Relaxed surfaces of ZnSAlAs (Pmn21)

Miller indices refer to the conventional cell with roughly a = 3.9 Å, b = 23.4 Å, c = 5.5 Å. A slab's termination, or an adsorbate's site, needn't be the most stable one. Unless it was free, the lattice is the bulk crystal's, which may come from another functional.

A (010) slab (6 Al, 6 As, 6 S and 6 Zn atoms), relaxed in r2SCAN with the first 12 atoms held:
24
Lattice="3.9274 0 0 0 5.5355 0 0 0 35.5076" pbc="T T F"
S 1.964 4.121 12.564
Zn 0 5.448 12.589
S 0 1.386 14.452
Zn 1.964 2.777 14.501
Al 0 0.129 16.404
As 1.964 4.26 16.397
As 0 1.526 18.414
Al 1.964 2.952 18.45
Al 0 0.175 20.458
As 1.964 4.293 20.492
As 0 1.525 22.497
Al 1.964 2.943 22.531
S 0 1.289 6.898
Zn 1.964 2.318 7.414
S 1.964 4.118 8.839
Zn 0 5.457 8.773
S 0 1.332 10.711
Zn 1.964 2.682 10.727
Al 0 0.178 24.53
As 1.964 4.279 24.586
As 0 1.508 26.585
Al 1.964 2.897 26.629
Zn 0 5.203 28.072
S 1.964 4.093 28.573

A (010) slab (6 Al, 6 As, 6 S and 6 Zn atoms), relaxed in r2SCAN:
24
Lattice="3.9274 0 0 0 5.5355 0 0 0 35.5225" pbc="T T F"
S 0 1.334 6.92
Zn 1.964 2.361 7.431
S 1.964 4.165 8.837
Zn 0 5.485 8.778
S 0 1.412 10.707
Zn 1.964 2.811 10.793
Al 0 0.168 12.663
As 1.964 4.3 12.675
As 0 1.559 14.679
Al 1.964 2.984 14.722
Al 0 0.208 16.723
As 1.964 4.327 16.762
As 0 1.559 18.761
Al 1.964 2.976 18.8
Al 0 0.216 20.8
As 1.964 4.327 20.844
As 0 1.532 22.847
Al 1.964 2.936 22.859
Zn 0 0.044 24.73
S 1.964 4.179 24.815
S 0 1.398 26.685
Zn 1.964 2.718 26.744
Zn 0 5.129 28.092
S 1.964 4.102 28.602

A (100) slab (18 Al, 18 As, 18 S and 18 Zn atoms), relaxed in r2SCAN:
72
Lattice="5.5355 0 0 0 23.43 0 0 0 23.7586" pbc="T T F"
As 4.36 6.685 6.588
As 4.396 10.749 6.573
As 4.404 14.786 6.632
S 4.065 2.816 7.012
S 4.129 18.687 7.041
S 4.078 22.447 7.064
Al 3.277 8.711 7.263
Al 3.263 12.744 7.292
Zn 3.082 4.856 7.415
Al 3.2 16.687 7.444
Zn 2.997 0.937 7.598
Zn 2.984 20.574 7.64
Al 0.007 6.682 8.71
Al 0.055 10.7 8.72
As 1.446 8.682 8.847
Al 0.054 14.721 8.802
Zn 5.388 2.866 8.889
S 1.293 4.748 8.937
As 1.45 12.715 8.885
As 1.394 16.745 8.989
Zn 5.478 18.663 8.988
Zn 5.392 22.502 8.971
S 1.236 0.958 9.057
S 1.241 20.601 9.096
As 4.201 6.689 10.778
As 4.243 10.734 10.806
S 4.021 2.833 10.859
Zn 2.699 4.799 10.879
Al 2.85 8.718 10.867
Al 2.834 12.733 10.928
As 4.238 14.749 10.871
S 4.065 18.691 10.946
S 4.02 22.466 10.918
Zn 2.634 0.944 10.962
Al 2.806 16.733 10.996
Zn 2.619 20.582 11.03
Zn 5.386 2.848 12.729
S 1.253 0.964 12.84
S 1.297 4.739 12.812
Al 0.038 6.697 12.763
Al 0.066 10.697 12.83
Zn 5.402 22.486 12.797
As 1.47 8.681 12.888
Al 0.082 14.712 12.892
Zn 5.467 18.631 12.88
S 1.254 20.597 12.899
As 1.476 12.696 12.953
As 1.433 16.741 12.98
S 4.009 2.829 14.662
S 4.004 22.472 14.701
Zn 2.625 0.928 14.788
Zn 2.711 4.767 14.771
As 4.162 6.685 14.77
S 4.061 18.682 14.821
As 4.218 10.715 14.874
As 4.214 14.748 14.912
Zn 2.621 20.564 14.87
Al 2.822 8.709 14.957
Al 2.823 12.73 15.039
Al 2.774 16.748 15.049
Zn 0.217 2.856 16.118
Zn 0.229 22.493 16.16
Al 0.432 6.744 16.314
Zn 0.315 18.574 16.343
Al 0.495 10.686 16.467
Al 0.509 14.719 16.496
S 1.31 0.983 16.694
S 1.361 4.743 16.718
S 1.297 20.614 16.747
As 1.636 8.644 17.127
As 1.628 12.681 17.186
As 1.592 16.745 17.17
